Relaxed surfaces of Al9Zn5 (R-3m)

Miller indices refer to the conventional cell with roughly a = 5.5 Å, c = 48.7 Å. A slab's termination, or an adsorbate's site, needn't be the most stable one. Unless it was free, the lattice is the bulk crystal's, which may come from another functional.

A (0001) slab (18 Al and 10 Zn atoms), relaxed in r2SCAN:
28
Lattice="5.6262 0 0 -2.8131 4.8725 0 0 0 27.5819" pbc="T T F"
Zn 0 0 6.947
Zn 2.813 0.01 6.94
Zn 1.415 2.431 6.94
Zn 4.211 2.431 6.94
Al 1.409 0.813 9.17
Al 4.217 0.813 9.17
Al 0 3.248 9.154
Al 2.813 3.246 9.17
Al 0 1.622 11.472
Zn 2.813 1.624 11.473
Al -1.408 4.061 11.472
Al 1.408 4.061 11.472
Al 0 0 13.791
Al 2.813 0 13.791
Al -1.407 2.436 13.791
Al 1.407 2.436 13.791
Al 1.405 0.811 16.11
Al 4.221 0.811 16.11
Zn 0 3.248 16.109
Al 2.813 3.25 16.11
Al 0 1.627 18.412
Al 2.813 1.624 18.427
Al -1.404 4.059 18.412
Al 1.404 4.059 18.412
Zn 0 0 20.635
Zn -1.398 2.441 20.642
Zn 1.398 2.441 20.642
Zn 0 4.863 20.642

A (0001) slab with Cl added as an adsorbate (18 Al, 1 Cl and 10 Zn atoms), relaxed in r2SCAN with the first 20 atoms held:
29
Lattice="5.6262 0 0 -2.8131 4.8725 0 0 0 27.5819" pbc="T T F"
Zn 0 0 5.697
Zn 2.813 0.01 5.69
Zn 1.415 2.431 5.69
Zn 4.211 2.431 5.69
Al 1.409 0.813 7.92
Al 4.217 0.813 7.92
Al 0 3.248 7.904
Al 2.813 3.246 7.92
Al 0 1.622 10.222
Zn 2.813 1.624 10.223
Al -1.408 4.061 10.222
Al 1.408 4.061 10.222
Al 0 0 12.541
Al 2.813 0 12.541
Al -1.407 2.436 12.541
Al 1.407 2.436 12.541
Al 1.405 0.811 14.86
Al 4.221 0.811 14.86
Zn 0 3.248 14.859
Al 2.813 3.25 14.86
Al -1.39 4.051 17.09
Al -0.001 1.615 17.206
Al 2.834 1.612 17.215
Al 1.414 4.066 17.206
Zn 1.414 2.432 19.325
Zn -1.393 2.545 19.479
Zn -2.706 4.811 19.464
Zn -0.088 4.806 19.479
Cl 4.238 0.801 21.285

A (0001) slab with Cl added as an adsorbate (18 Al, 1 Cl and 10 Zn atoms), relaxed in r2SCAN with the first 20 atoms held:
29
Lattice="5.6262 0 0 -2.8131 4.8725 0 0 0 27.5819" pbc="T T F"
Zn 0 0 5.697
Zn 2.813 0.01 5.69
Zn 1.415 2.431 5.69
Zn 4.211 2.431 5.69
Al 1.409 0.813 7.92
Al 4.217 0.813 7.92
Al 0 3.248 7.904
Al 2.813 3.246 7.92
Al 0 1.622 10.222
Zn 2.813 1.624 10.223
Al -1.408 4.061 10.222
Al 1.408 4.061 10.222
Al 0 0 12.541
Al 2.813 0 12.541
Al -1.407 2.436 12.541
Al 1.407 2.436 12.541
Al 1.405 0.811 14.86
Al 4.221 0.811 14.86
Zn 0 3.248 14.859
Al 2.813 3.25 14.86
Al 0 1.633 17.154
Al -1.399 4.056 17.154
Al 1.399 4.056 17.154
Al 2.813 1.624 17.265
Zn 0 0 19.287
Zn -1.31 2.492 19.492
Zn 1.31 2.492 19.492
Zn 0 4.762 19.492
Cl 2.813 1.624 21.327

A (0001) slab with Cl added as an adsorbate (18 Al, 1 Cl and 10 Zn atoms), relaxed in r2SCAN with the first 20 atoms held:
29
Lattice="5.6262 0 0 -2.8131 4.8725 0 0 0 27.5819" pbc="T T F"
Zn 0 0 5.697
Zn 2.813 0.01 5.69
Zn 1.415 2.431 5.69
Zn 4.211 2.431 5.69
Al 1.409 0.813 7.92
Al 4.217 0.813 7.92
Al 0 3.248 7.904
Al 2.813 3.246 7.92
Al 0 1.622 10.222
Zn 2.813 1.624 10.223
Al -1.408 4.061 10.222
Al 1.408 4.061 10.222
Al 0 0 12.541
Al 2.813 0 12.541
Al -1.407 2.436 12.541
Al 1.407 2.436 12.541
Al 1.405 0.811 14.86
Al 4.221 0.811 14.86
Zn 0 3.248 14.859
Al 2.813 3.25 14.86
Al 0 1.619 17.185
Al 2.813 1.624 17.156
Al -1.411 4.063 17.185
Al 1.411 4.063 17.185
Zn -1.402 2.439 19.39
Zn 1.402 2.439 19.39
Zn 0 4.868 19.39
Zn 0 0 19.534
Cl 0 0 21.739
